Relaxed structures from a DFT study of these cases:
- a single Ru adatom on hydroxylated α-Al2O3(0001), with 15.3 bridging OH per nm²
- a 2-atom Ru cluster on hydroxylated α-Al2O3(0001), with 15.3 bridging OH per nm²
- a 3-atom Ru cluster on hydroxylated α-Al2O3(0001), with 15.3 bridging OH per nm²
- a 4-atom Ru cluster on hydroxylated α-Al2O3(0001), with 15.3 bridging OH per nm²
- a 5-atom Ru cluster on hydroxylated α-Al2O3(0001), with 15.3 bridging OH per nm²
- a 6-atom Ru cluster on hydroxylated α-Al2O3(0001), with 15.3 bridging OH per nm²

They can include metastable forms and reference structures, such as a clean host or a free molecule. Learned potentials proposed many of the starting structures, and made any amorphous part.

A slab (Al49H21O84Ru3, net moment 8 μB), relaxed in r2SCAN+rVV10 with the first 35 atoms held:
157
Lattice="12.5758 0 0 -6.2879 10.891 0 0 0 26" pbc="T T F"
Al 0.001 0 2
Al 8.085 1.556 2
Al 3.594 3.112 2
Al -0.897 4.668 2
Al 7.187 6.224 2
Al 2.696 7.78 2
Al -1.796 9.336 2
O 11.002 0.59 2.137
O 1.299 1.069 2.137
O 3.871 1.453 2.137
O 6.511 2.146 2.137
O 9.383 2.625 2.137
O -0.621 3.009 2.137
O 2.019 3.702 2.137
O 4.892 4.181 2.137
O 7.464 4.565 2.137
O -2.472 5.258 2.137
O 0.401 5.737 2.137
O 2.972 6.121 2.137
O 5.612 6.814 2.137
O -4.091 7.293 2.137
O -1.519 7.677 2.137
O 1.121 8.369 2.137
O 3.994 8.848 2.137
O 6.565 9.233 2.137
O -3.37 9.925 2.137
O -0.498 10.404 2.137
O 2.074 10.788 2.137
Al 5.39 1.038 3.002
Al 0.899 2.594 3.002
Al 8.984 4.149 3.002
Al 4.492 5.705 3.002
Al 0.001 7.261 3.002
Al -4.49 8.817 3.002
Al 3.594 10.373 3.002
Al 2.696 0.52 3.277
Al 10.78 2.076 3.278
Al 6.288 3.631 3.276
Al 1.797 5.187 3.281
Al -2.693 6.742 3.278
Al 5.391 8.297 3.277
Al 0.898 9.854 3.278
O 4.276 0.063 4.279
O 6.788 0.56 4.272
O 9.596 0.931 4.276
O -0.214 1.619 4.28
O 2.295 2.115 4.28
O 5.101 2.488 4.275
O 7.867 3.178 4.27
O 10.385 3.672 4.277
O 0.611 4.043 4.282
O 3.375 4.732 4.279
O 5.889 5.227 4.273
O 8.7 5.6 4.276
O -1.112 6.288 4.281
O 1.399 6.786 4.284
O 4.206 7.157 4.277
O 6.974 7.843 4.275
O -3.088 8.34 4.276
O -0.281 8.712 4.282
O 2.479 9.397 4.278
O 4.991 9.897 4.276
O -4.771 10.27 4.275
Al 8.081 1.558 5.141
Al -6.282 10.887 5.142
Al 3.592 3.111 5.157
Al -0.898 4.669 5.159
Al 7.187 6.221 5.151
Al 2.699 7.779 5.155
Al -1.792 9.333 5.156
Al 5.38 1.039 5.607
Al 0.897 2.594 5.615
Al 8.98 4.155 5.605
Al 4.487 5.702 5.608
Al 0.003 7.261 5.617
Al -4.483 8.812 5.608
Al 3.591 10.377 5.603
O 9.185 2.521 6.442
O 6.568 9.452 6.444
O 8.351 0.111 6.455
O 11.193 0.488 6.468
O 1.109 0.965 6.48
O 3.866 1.675 6.466
O 6.685 2.036 6.455
O -0.621 3.217 6.482
O 2.2 3.59 6.472
O 4.701 4.075 6.463
O 7.462 4.788 6.458
O -2.283 5.14 6.468
O 0.217 5.629 6.474
O 2.971 6.346 6.467
O 5.798 6.695 6.457
O 8.306 7.184 6.462
O -1.512 7.899 6.471
O 1.309 8.262 6.493
O 3.806 8.744 6.464
O -3.182 9.81 6.469
O -0.686 10.301 6.466
Al 2.705 0.514 7.402
Al 10.754 2.078 7.377
Al 6.281 3.635 7.388
Al 1.799 5.185 7.403
Al -2.687 6.736 7.396
Al 5.402 8.279 7.375
Al 0.886 9.86 7.392
Al 8.039 1.585 7.699
Al 3.565 3.129 7.731
Al -0.914 4.678 7.738
Al 7.173 6.239 7.721
Al 2.688 7.79 7.729
Al -1.812 9.35 7.728
Al 6.287 10.888 7.697
H 3.08 9.985 8.425
O 9.584 1.112 8.502
O 5.142 9.766 8.543
O 6.933 0.447 8.597
O 2.438 1.993 8.611
O 5.109 2.656 8.566
O 7.651 3.099 8.611
O 10.523 3.54 8.586
H 8.405 3.712 8.644
O 0.626 4.21 8.581
O 3.171 4.654 8.628
O 6.035 5.115 8.599
O 8.71 5.763 8.568
O -1.318 6.201 8.633
O 1.559 6.68 8.625
O 4.228 7.319 8.565
O 6.766 7.76 8.61
O -2.933 8.217 8.613
O -0.259 8.894 8.586
O -4.761 10.421 8.558
O -2.213 10.873 8.628
H 4.825 0.601 8.656
O -0.425 1.484 8.718
H 3.928 5.264 8.657
H -0.564 6.811 8.678
H 7.512 8.382 8.654
O 2.357 9.367 8.651
H 0.325 2.11 8.764
H 6.405 4.841 9.442
H 5.412 9.524 9.443
H 7.276 0.247 9.476
H 9.679 1.252 9.466
H 2.803 1.717 9.456
H 5.28 2.896 9.476
H -1.828 3.301 9.491
H 0.775 4.455 9.495
H 8.865 6.017 9.478
H 1.944 6.394 9.458
H 4.42 7.544 9.479
H -2.555 7.941 9.451
H -0.137 9.192 9.489
H -4.609 10.604 9.487
Ru 11.423 0.75 10.836
Ru 3.271 10.063 10.856
Ru 10.436 0.034 12.834

A slab (Al49H21O84Ru3, net moment 2 μB), relaxed in r2SCAN+rVV10 with the first 35 atoms held:
157
Lattice="12.5758 0 0 -6.2879 10.891 0 0 0 26" pbc="T T F"
Al 0.001 0 2
Al 8.085 1.556 2
Al 3.594 3.112 2
Al -0.897 4.668 2
Al 7.187 6.224 2
Al 2.696 7.78 2
Al -1.796 9.336 2
O 11.002 0.59 2.137
O 1.299 1.069 2.137
O 3.871 1.453 2.137
O 6.511 2.146 2.137
O 9.383 2.625 2.137
O -0.621 3.009 2.137
O 2.019 3.702 2.137
O 4.892 4.181 2.137
O 7.464 4.565 2.137
O -2.472 5.258 2.137
O 0.401 5.737 2.137
O 2.972 6.121 2.137
O 5.612 6.814 2.137
O -4.091 7.293 2.137
O -1.519 7.677 2.137
O 1.121 8.369 2.137
O 3.994 8.848 2.137
O 6.565 9.233 2.137
O -3.37 9.925 2.137
O -0.498 10.404 2.137
O 2.074 10.788 2.137
Al 5.39 1.038 3.002
Al 0.899 2.594 3.002
Al 8.984 4.149 3.002
Al 4.492 5.705 3.002
Al 0.001 7.261 3.002
Al -4.49 8.817 3.002
Al 3.594 10.373 3.002
Al 2.697 0.519 3.281
Al 10.779 2.074 3.28
Al 6.288 3.631 3.281
Al 1.799 5.188 3.28
Al -2.694 6.743 3.28
Al 5.39 8.297 3.283
Al 0.899 9.854 3.283
O 4.276 0.064 4.281
O 6.789 0.557 4.277
O 9.6 0.931 4.281
O -0.215 1.617 4.279
O 2.296 2.111 4.278
O 5.105 2.487 4.277
O 7.866 3.179 4.276
O 10.38 3.675 4.274
O 0.615 4.044 4.274
O 3.379 4.734 4.278
O 5.891 5.228 4.277
O 8.699 5.602 4.279
O -1.115 6.291 4.276
O 1.399 6.782 4.279
O 4.208 7.158 4.28
O 6.971 7.847 4.282
O -3.091 8.338 4.281
O -0.285 8.71 4.283
O 2.48 9.4 4.283
O 4.992 9.896 4.284
O -4.773 10.268 4.282
Al 0.003 -0.001 5.149
Al 8.082 1.556 5.149
Al -0.896 4.669 5.136
Al 3.596 3.111 5.152
Al 7.184 6.223 5.152
Al 2.697 7.777 5.158
Al -1.795 9.334 5.156
Al 5.387 1.035 5.615
Al 0.903 2.593 5.606
Al 8.977 4.157 5.609
Al 4.488 5.704 5.614
Al 0.001 7.261 5.612
Al -4.491 8.817 5.612
Al 3.589 10.372 5.617
O 9.184 2.517 6.442
O -0.634 3.213 6.437
O 2.213 3.59 6.449
O 8.361 0.119 6.466
O 11.191 0.482 6.49
O 1.108 0.964 6.48
O 3.868 1.672 6.465
O 6.692 2.03 6.465
O 4.712 4.073 6.463
O 7.463 4.791 6.464
O -2.282 5.162 6.464
O 0.209 5.627 6.46
O 2.97 6.345 6.466
O 5.795 6.701 6.468
O 8.296 7.188 6.466
O -1.518 7.887 6.481
O 1.306 8.255 6.471
O 3.81 8.746 6.474
O 6.563 9.455 6.468
O -3.183 9.81 6.47
O -0.682 10.292 6.469
Al 2.708 0.516 7.401
Al 10.747 2.083 7.362
Al 6.291 3.626 7.394
Al 1.806 5.179 7.397
Al -2.707 6.744 7.387
Al 5.386 8.292 7.393
Al 0.905 9.849 7.399
Al 8.058 1.57 7.723
Al 3.577 3.132 7.722
Al -0.904 4.657 7.689
Al 7.161 6.239 7.724
Al 2.67 7.792 7.737
Al -1.808 9.355 7.731
Al 6.282 10.889 7.716
O 10.5 3.56 8.522
O 0.637 4.186 8.495
O 6.938 0.44 8.61
O 9.614 1.116 8.567
O 2.429 2.008 8.584
H 0.41 2.175 8.581
O 5.114 2.651 8.566
O 7.663 3.094 8.616
H 8.422 3.701 8.646
O 3.176 4.651 8.618
O 6.042 5.11 8.61
O 8.713 5.78 8.575
O 1.528 6.662 8.598
H -0.496 6.796 8.637
O 4.217 7.33 8.571
O 6.764 7.766 8.624
O -2.942 8.217 8.597
H 7.52 8.377 8.642
O -0.273 8.871 8.576
O 2.271 9.315 8.632
O 5.159 9.793 8.639
O -4.761 10.433 8.577
O -2.22 10.871 8.631
H 4.813 0.604 8.672
O -0.357 1.564 8.668
H 3.928 5.265 8.657
O -1.266 6.189 8.683
H 3.02 9.932 8.677
H 5.566 9.461 9.444
H 7.307 0.181 9.457
H 9.746 1.415 9.482
H 2.693 1.804 9.484
H 5.277 2.882 9.48
H -1.843 3.375 9.457
H 0.706 4.224 9.466
H 6.408 4.835 9.454
H 8.821 6.014 9.502
H 1.812 6.362 9.466
H 4.376 7.542 9.49
H -2.663 8.004 9.491
H -0.1 9.114 9.486
H -4.58 10.664 9.489
Ru -0.783 1.744 10.796
Ru -1.406 5.534 10.884
Ru -0.406 3.715 11.544

A slab (Al49H21O84Ru3, net moment 2 μB), relaxed in r2SCAN+rVV10 with the first 35 atoms held:
157
Lattice="12.5758 0 0 -6.2879 10.891 0 0 0 26" pbc="T T F"
Al 0.001 0 2
Al 8.085 1.556 2
Al 3.594 3.112 2
Al -0.897 4.668 2
Al 7.187 6.224 2
Al 2.696 7.78 2
Al -1.796 9.336 2
O 11.002 0.59 2.137
O 1.299 1.069 2.137
O 3.871 1.453 2.137
O 6.511 2.146 2.137
O 9.383 2.625 2.137
O -0.621 3.009 2.137
O 2.019 3.702 2.137
O 4.892 4.181 2.137
O 7.464 4.565 2.137
O -2.472 5.258 2.137
O 0.401 5.737 2.137
O 2.972 6.121 2.137
O 5.612 6.814 2.137
O -4.091 7.293 2.137
O -1.519 7.677 2.137
O 1.121 8.369 2.137
O 3.994 8.848 2.137
O 6.565 9.233 2.137
O -3.37 9.925 2.137
O -0.498 10.404 2.137
O 2.074 10.788 2.137
Al 5.39 1.038 3.002
Al 0.899 2.594 3.002
Al 8.984 4.149 3.002
Al 4.492 5.705 3.002
Al 0.001 7.261 3.002
Al -4.49 8.817 3.002
Al 3.594 10.373 3.002
Al 2.696 0.52 3.281
Al 10.78 2.074 3.282
Al 6.289 3.629 3.281
Al 1.798 5.187 3.282
Al -2.693 6.743 3.279
Al 5.389 8.299 3.28
Al 0.898 9.855 3.282
O 4.278 0.066 4.277
O 6.789 0.558 4.278
O 9.598 0.933 4.28
O -0.216 1.623 4.282
O 2.297 2.115 4.279
O 5.107 2.49 4.279
O 7.871 3.176 4.279
O 10.383 3.672 4.282
O 0.616 4.046 4.282
O 3.378 4.733 4.282
O 5.888 5.229 4.277
O 8.704 5.598 4.277
O -1.112 6.286 4.281
O 1.399 6.78 4.283
O 4.208 7.156 4.282
O 6.965 7.846 4.273
O -3.092 8.337 4.273
O -0.284 8.71 4.279
O 2.479 9.4 4.281
O 4.991 9.895 4.279
O -4.78 10.268 4.278
Al -0.895 4.666 5.149
Al 7.188 6.224 5.134
Al 12.573 0.001 5.154
Al 8.085 1.554 5.155
Al 3.597 3.109 5.155
Al 2.695 7.779 5.154
Al -1.796 9.335 5.151
Al 5.389 1.033 5.614
Al 0.901 2.591 5.615
Al 8.983 4.148 5.614
Al 4.488 5.705 5.615
Al 0 7.262 5.612
Al -4.495 8.825 5.603
Al 3.588 10.376 5.613
O 7.45 4.781 6.445
O 8.28 7.183 6.434
O -3.18 9.821 6.441
O 8.361 0.121 6.467
O 11.187 0.475 6.469
O 1.112 0.958 6.466
O 3.871 1.677 6.463
O 6.696 2.03 6.467
O 9.201 2.521 6.469
O -0.622 3.232 6.464
O 2.206 3.59 6.469
O 4.707 4.077 6.469
O -2.277 5.153 6.48
O 0.212 5.636 6.487
O 2.973 6.345 6.471
O 5.791 6.706 6.481
O -1.52 7.884 6.462
O 1.306 8.255 6.47
O 3.805 8.744 6.467
O 6.561 9.445 6.471
O -0.681 10.29 6.465
Al 2.702 0.513 7.388
Al 10.781 2.069 7.394
Al 6.287 3.621 7.392
Al 1.811 5.185 7.398
Al -2.723 6.753 7.366
Al 5.376 8.302 7.388
Al 0.899 9.85 7.401
Al 12.561 0.02 7.73
Al 8.063 1.573 7.729
Al 3.574 3.126 7.73
Al -0.902 4.672 7.717
Al 7.171 6.214 7.688
Al 2.674 7.799 7.727
Al -1.816 9.349 7.724
O 8.717 5.754 8.515
O -2.978 8.223 8.508
O 6.93 0.442 8.604
O 9.606 1.107 8.573
O -0.423 1.54 8.626
O 2.441 1.995 8.603
O 5.115 2.659 8.57
O 7.658 3.098 8.62
O -2.034 3.568 8.619
O 0.634 4.207 8.566
O 3.172 4.649 8.632
O 6.052 5.121 8.62
O 1.552 6.667 8.616
O 4.223 7.336 8.587
O 6.824 7.767 8.643
H 7.567 8.403 8.556
O -0.278 8.861 8.563
O 2.274 9.319 8.628
O 5.149 9.773 8.607
O -4.76 10.424 8.555
O -2.221 10.869 8.62
H 4.821 0.589 8.659
H 0.338 2.145 8.653
H 8.403 3.72 8.666
H 3.928 5.257 8.68
O -1.273 6.218 8.696
H -0.542 6.871 8.65
H 3.019 9.943 8.655
H 2.794 1.713 9.45
H 7.27 0.174 9.461
H 9.764 1.344 9.487
H 5.287 2.891 9.483
H -1.672 3.273 9.46
H 0.85 4.362 9.485
H 6.443 4.827 9.45
H 8.777 6.045 9.452
H 1.92 6.397 9.461
H 4.32 7.626 9.497
H -2.929 8.042 9.475
H -0.154 9.056 9.493
H 5.473 9.55 9.485
H -4.564 10.568 9.481
Ru -1.854 5.96 10.8
Ru 7.082 7.301 10.9
Ru -3.426 7.26 11.579

A slab (Al49H21O84Ru3, net moment 8 μB), relaxed in r2SCAN+rVV10 with the first 35 atoms held:
157
Lattice="12.5758 0 0 -6.2879 10.891 0 0 0 26" pbc="T T F"
Al 0.001 0 2
Al 8.085 1.556 2
Al 3.594 3.112 2
Al -0.897 4.668 2
Al 7.187 6.224 2
Al 2.696 7.78 2
Al -1.796 9.336 2
O 11.002 0.59 2.137
O 1.299 1.069 2.137
O 3.871 1.453 2.137
O 6.511 2.146 2.137
O 9.383 2.625 2.137
O -0.621 3.009 2.137
O 2.019 3.702 2.137
O 4.892 4.181 2.137
O 7.464 4.565 2.137
O -2.472 5.258 2.137
O 0.401 5.737 2.137
O 2.972 6.121 2.137
O 5.612 6.814 2.137
O -4.091 7.293 2.137
O -1.519 7.677 2.137
O 1.121 8.369 2.137
O 3.994 8.848 2.137
O 6.565 9.233 2.137
O -3.37 9.925 2.137
O -0.498 10.404 2.137
O 2.074 10.788 2.137
Al 5.39 1.038 3.002
Al 0.899 2.594 3.002
Al 8.984 4.149 3.002
Al 4.492 5.705 3.002
Al 0.001 7.261 3.002
Al -4.49 8.817 3.002
Al 3.594 10.373 3.002
Al 2.698 0.52 3.28
Al 10.779 2.077 3.28
Al 6.288 3.631 3.28
Al 1.797 5.187 3.283
Al -2.693 6.742 3.281
Al 5.39 8.297 3.28
Al 0.898 9.853 3.282
O 4.276 0.063 4.279
O 6.789 0.558 4.275
O 9.6 0.932 4.281
O -0.219 1.62 4.28
O 2.296 2.115 4.278
O 5.104 2.489 4.275
O 7.868 3.179 4.276
O 10.384 3.673 4.276
O 0.613 4.042 4.281
O 3.377 4.734 4.281
O 5.89 5.229 4.275
O 8.7 5.601 4.278
O -1.113 6.288 4.281
O 1.4 6.782 4.279
O 4.207 7.159 4.281
O 6.97 7.845 4.282
O -3.092 8.339 4.277
O -0.283 8.711 4.278
O 2.482 9.399 4.282
O 4.992 9.896 4.28
O -4.775 10.266 4.278
Al 0.002 0.001 5.133
Al 8.082 1.558 5.144
Al 3.595 3.111 5.155
Al -0.897 4.668 5.159
Al 7.188 6.22 5.151
Al 2.694 7.777 5.157
Al -1.791 9.332 5.155
Al 5.386 1.036 5.61
Al 0.9 2.599 5.613
Al 8.98 4.154 5.61
Al 4.485 5.702 5.611
Al 0 7.258 5.617
Al -4.484 8.812 5.609
Al 3.586 10.377 5.614
O 8.357 0.123 6.464
O 11.182 0.471 6.497
O 1.12 0.958 6.456
O 3.87 1.679 6.462
O 6.69 2.035 6.459
O 9.192 2.519 6.453
O -0.624 3.223 6.468
O 2.204 3.592 6.469
O 4.706 4.075 6.463
O 7.46 4.79 6.462
O -2.285 5.143 6.466
O 0.216 5.627 6.473
O 2.978 6.351 6.474
O 5.793 6.699 6.465
O 8.298 7.184 6.466
O -1.52 7.898 6.464
O 1.309 8.258 6.469
O 3.815 8.756 6.476
O 6.558 9.452 6.462
O -3.185 9.814 6.465
O -0.682 10.297 6.464
Al 2.72 0.523 7.397
Al 10.76 2.089 7.377
Al 6.287 3.632 7.391
Al 1.801 5.186 7.406
Al -2.689 6.737 7.394
Al 5.387 8.28 7.363
Al 0.895 9.851 7.397
Al 0.029 0.002 7.676
Al 8.046 1.572 7.706
Al 3.573 3.135 7.729
Al -0.916 4.685 7.738
Al 7.167 6.24 7.725
Al 2.673 7.804 7.735
Al -1.817 9.352 7.728
O 6.929 0.447 8.603
O 9.587 1.127 8.592
O -0.395 1.529 8.614
O 2.437 2.005 8.598
O 5.115 2.658 8.562
O 7.659 3.096 8.614
O -2.042 3.546 8.599
H 8.409 3.713 8.642
O 0.625 4.201 8.571
O 3.175 4.655 8.63
O 6.032 5.119 8.602
O 8.704 5.764 8.563
O -1.325 6.207 8.627
O 1.549 6.668 8.608
O 4.227 7.378 8.583
O 6.769 7.784 8.607
O -2.957 8.225 8.597
H 7.552 8.363 8.618
O -0.28 8.872 8.565
O 2.252 9.317 8.632
O -4.741 10.436 8.552
O -2.208 10.879 8.622
H 4.838 0.595 8.656
H 0.34 2.17 8.694
H 3.933 5.261 8.668
H -0.576 6.825 8.663
O 5.231 9.828 8.735
H 2.978 9.95 8.733
H 5.759 9.313 9.367
H 7.291 0.196 9.457
H 9.579 1.528 9.479
H 2.755 1.748 9.466
H 5.291 2.867 9.479
H -1.783 3.32 9.504
H 0.772 4.384 9.5
H 6.378 4.855 9.457
H 8.891 5.958 9.481
H 1.889 6.404 9.466
H 4.351 7.657 9.493
H -2.613 7.962 9.454
H -0.098 9.098 9.477
H -4.608 10.639 9.48
Ru 11.421 0.548 10.472
Ru 11.29 1.995 12.254
Ru 4.574 10.519 12.524

A slab (Al49H21O84Ru3, net moment 8 μB), relaxed in r2SCAN+rVV10 with the first 35 atoms held:
157
Lattice="12.5758 0 0 -6.2879 10.891 0 0 0 26" pbc="T T F"
Al 0.001 0 2
Al 8.085 1.556 2
Al 3.594 3.112 2
Al -0.897 4.668 2
Al 7.187 6.224 2
Al 2.696 7.78 2
Al -1.796 9.336 2
O 11.002 0.59 2.137
O 1.299 1.069 2.137
O 3.871 1.453 2.137
O 6.511 2.146 2.137
O 9.383 2.625 2.137
O -0.621 3.009 2.137
O 2.019 3.702 2.137
O 4.892 4.181 2.137
O 7.464 4.565 2.137
O -2.472 5.258 2.137
O 0.401 5.737 2.137
O 2.972 6.121 2.137
O 5.612 6.814 2.137
O -4.091 7.293 2.137
O -1.519 7.677 2.137
O 1.121 8.369 2.137
O 3.994 8.848 2.137
O 6.565 9.233 2.137
O -3.37 9.925 2.137
O -0.498 10.404 2.137
O 2.074 10.788 2.137
Al 5.39 1.038 3.002
Al 0.899 2.594 3.002
Al 8.984 4.149 3.002
Al 4.492 5.705 3.002
Al 0.001 7.261 3.002
Al -4.49 8.817 3.002
Al 3.594 10.373 3.002
Al 2.695 0.517 3.28
Al 10.779 2.074 3.282
Al 6.291 3.632 3.28
Al 1.796 5.189 3.28
Al -2.695 6.743 3.28
Al 5.39 8.299 3.283
Al 0.9 9.854 3.281
O 4.275 0.066 4.282
O 6.789 0.559 4.277
O 9.599 0.932 4.278
O -0.213 1.621 4.283
O 2.298 2.118 4.28
O 5.106 2.487 4.277
O 7.869 3.176 4.279
O 10.383 3.67 4.275
O 0.617 4.044 4.282
O 3.374 4.732 4.281
O 5.889 5.227 4.278
O 8.698 5.6 4.276
O -1.115 6.29 4.276
O 1.4 6.783 4.277
O 4.206 7.154 4.281
O 6.97 7.846 4.281
O -3.093 8.34 4.276
O -0.283 8.712 4.278
O 2.48 9.4 4.281
O 4.993 9.893 4.28
O -4.776 10.271 4.281
Al 3.596 3.113 5.132
Al -0.9 4.669 5.145
Al 8.09 1.553 5.154
Al 7.189 6.222 5.154
Al 2.695 7.779 5.158
Al -1.796 9.332 5.151
Al 6.287 10.889 5.156
Al 5.397 1.033 5.609
Al 0.892 2.598 5.614
Al 8.979 4.148 5.611
Al 4.494 5.711 5.613
Al -0.003 7.266 5.61
Al -4.498 8.814 5.612
Al 3.593 10.37 5.618
O 8.36 0.119 6.463
O 11.19 0.479 6.468
O 1.12 0.977 6.476
O 3.862 1.671 6.462
O 6.696 2.034 6.464
O 9.198 2.518 6.463
O -0.625 3.234 6.463
O 2.201 3.584 6.495
O 4.712 4.07 6.456
O 7.463 4.791 6.461
O -2.292 5.147 6.458
O 0.209 5.632 6.454
O 2.969 6.334 6.467
O 5.798 6.704 6.468
O 8.299 7.187 6.464
O -1.524 7.902 6.461
O 1.307 8.254 6.467
O 3.809 8.738 6.472
O 6.569 9.462 6.472
O -3.19 9.81 6.466
O -0.685 10.296 6.466
Al 2.691 0.501 7.364
Al 10.776 2.072 7.397
Al 6.312 3.634 7.397
Al 1.777 5.201 7.376
Al -2.696 6.743 7.392
Al 5.394 8.298 7.407
Al 0.903 9.849 7.394
Al 12.553 0.024 7.734
Al 8.063 1.573 7.727
Al 3.621 3.111 7.675
Al -0.937 4.684 7.707
Al 7.166 6.247 7.729
Al 2.678 7.796 7.738
Al -1.816 9.352 7.725
O 4.075 0.006 8.606
O 6.926 0.445 8.599
H 4.856 0.587 8.618
O 9.601 1.094 8.566
O -0.441 1.538 8.631
O 5.139 2.658 8.553
O 7.672 3.099 8.622
O -2.053 3.558 8.604
O 0.606 4.239 8.591
O 3.203 4.642 8.61
O 6.027 5.117 8.595
O 8.708 5.769 8.563
O -1.323 6.207 8.614
O 1.552 6.657 8.601
H -0.574 6.826 8.642
O 4.218 7.312 8.569
O 6.768 7.766 8.629
O -2.952 8.231 8.602
O -0.279 8.877 8.565
O 2.268 9.319 8.627
O 5.141 9.78 8.608
O -4.758 10.49 8.584
O 2.532 2.051 8.735
H 0.285 2.17 8.728
H 8.429 3.707 8.656
H 3.939 5.282 8.685
H 7.525 8.373 8.668
H 3.018 9.936 8.663
H 3.059 1.54 9.371
H 7.272 0.181 9.455
H 9.783 1.32 9.478
H 5.27 2.865 9.481
H -1.689 3.305 9.456
H 0.602 4.634 9.48
H 6.339 4.863 9.467
H 8.883 5.978 9.48
H 1.825 6.426 9.501
H 4.366 7.484 9.501
H -2.605 7.967 9.457
H -0.093 9.075 9.482
H 5.478 9.515 9.466
H -4.633 10.77 9.493
Ru 2.459 3.684 10.477
Ru 2.502 5.127 12.268
Ru 1.82 2.818 12.527

A slab (Al49H21O84Ru3, net moment 2 μB), relaxed in PBEsol with the first 35 atoms held:
157
Lattice="12.5758 0 0 -6.2879 10.891 0 0 0 26" pbc="T T F"
Al 0.001 0 2
Al 8.085 1.556 2
Al 3.594 3.112 2
Al -0.897 4.668 2
Al 7.187 6.224 2
Al 2.696 7.78 2
Al -1.796 9.336 2
O 11.002 0.59 2.137
O 1.299 1.069 2.137
O 3.871 1.453 2.137
O 6.511 2.146 2.137
O 9.383 2.625 2.137
O -0.621 3.009 2.137
O 2.019 3.702 2.137
O 4.892 4.181 2.137
O 7.464 4.565 2.137
O -2.472 5.258 2.137
O 0.401 5.737 2.137
O 2.972 6.121 2.137
O 5.612 6.814 2.137
O -4.091 7.293 2.137
O -1.519 7.677 2.137
O 1.121 8.369 2.137
O 3.994 8.848 2.137
O 6.565 9.233 2.137
O -3.37 9.925 2.137
O -0.498 10.404 2.137
O 2.074 10.788 2.137
Al 5.39 1.038 3.002
Al 0.899 2.594 3.002
Al 8.984 4.149 3.002
Al 4.492 5.705 3.002
Al 0.001 7.261 3.002
Al -4.49 8.817 3.002
Al 3.594 10.373 3.002
Al 2.696 0.52 3.293
Al 10.78 2.075 3.294
Al 6.289 3.629 3.293
Al 1.798 5.186 3.294
Al -2.693 6.742 3.29
Al 5.389 8.3 3.291
Al 0.898 9.855 3.293
O 4.277 0.068 4.285
O 6.788 0.556 4.287
O 9.6 0.932 4.29
O -0.218 1.625 4.292
O 2.296 2.113 4.289
O 5.11 2.49 4.288
O 7.869 3.177 4.288
O 10.382 3.669 4.291
O 0.619 4.047 4.293
O 3.376 4.736 4.293
O 5.886 5.229 4.287
O 8.706 5.598 4.287
O -1.112 6.288 4.29
O 1.398 6.778 4.292
O 4.211 7.157 4.292
O 6.964 7.847 4.284
O -3.094 8.334 4.283
O -0.281 8.71 4.288
O 2.477 9.402 4.29
O 4.99 9.892 4.29
O -4.777 10.267 4.287
Al 7.188 6.223 5.148
Al -0.001 0.001 5.168
Al 8.084 1.554 5.167
Al 3.597 3.11 5.168
Al -0.895 4.665 5.166
Al 2.695 7.779 5.164
Al -1.797 9.334 5.161
Al 5.388 1.033 5.625
Al 0.9 2.592 5.628
Al 8.982 4.147 5.627
Al 4.489 5.704 5.628
Al -0.002 7.261 5.624
Al -4.494 8.822 5.616
Al 3.588 10.378 5.624
O 8.36 0.12 6.484
O 11.189 0.473 6.492
O 1.113 0.956 6.484
O 3.87 1.678 6.48
O 6.696 2.027 6.484
O 9.202 2.519 6.487
O -0.62 3.234 6.485
O 2.205 3.591 6.49
O 4.706 4.075 6.489
O 7.442 4.778 6.455
O -2.272 5.152 6.492
O 0.212 5.639 6.51
O 2.975 6.348 6.489
O 5.791 6.712 6.507
O 8.275 7.181 6.457
O -1.524 7.884 6.48
O 1.306 8.255 6.488
O 3.804 8.748 6.485
O 6.563 9.442 6.491
O -3.179 9.822 6.457
O -0.682 10.289 6.482
Al 2.703 0.513 7.409
Al 10.784 2.071 7.417
Al 6.287 3.614 7.416
Al 1.809 5.186 7.418
Al -2.725 6.745 7.391
Al 5.373 8.307 7.403
Al 0.897 9.85 7.419
Al 7.171 6.204 7.72
Al 2.67 7.802 7.749
Al -1.821 9.35 7.745
Al -0.013 0.021 7.759
Al 8.063 1.573 7.754
Al 3.571 3.126 7.757
Al -0.908 4.681 7.754
O 8.723 5.71 8.516
O -3.005 8.228 8.53
O 6.923 0.434 8.637
O 9.61 1.084 8.601
O 2.434 1.992 8.636
O 5.115 2.636 8.598
O 7.661 3.102 8.648
O 0.635 4.196 8.599
O 6.029 5.113 8.641
O 4.226 7.337 8.623
H 7.626 8.384 8.602
O -0.281 8.838 8.587
O -4.753 10.412 8.577
H 4.841 0.605 8.675
O -0.417 1.548 8.66
H 0.356 2.162 8.677
O -2.039 3.559 8.651
H 8.409 3.746 8.672
O 3.18 4.658 8.667
H 3.958 5.266 8.691
O -1.289 6.23 8.738
O 1.556 6.663 8.656
H -0.561 6.91 8.679
O 6.847 7.763 8.704
O 2.277 9.329 8.66
O 5.162 9.761 8.656
H 3.026 9.972 8.672
O -2.215 10.876 8.651
H 7.319 0.13 9.47
H 9.768 1.368 9.513
H 2.836 1.671 9.46
H 5.301 2.911 9.507
H -1.629 3.247 9.476
H 0.835 4.431 9.516
H 6.445 4.874 9.491
H 8.843 5.935 9.484
H 2.002 6.347 9.46
H 4.304 7.736 9.504
H -2.905 8.003 9.496
H -0.159 9.062 9.521
H 5.584 9.501 9.498
H -4.552 10.55 9.513
Ru -1.834 6.173 10.916
Ru 6.928 7.314 10.852
Ru -3.644 7.11 11.436
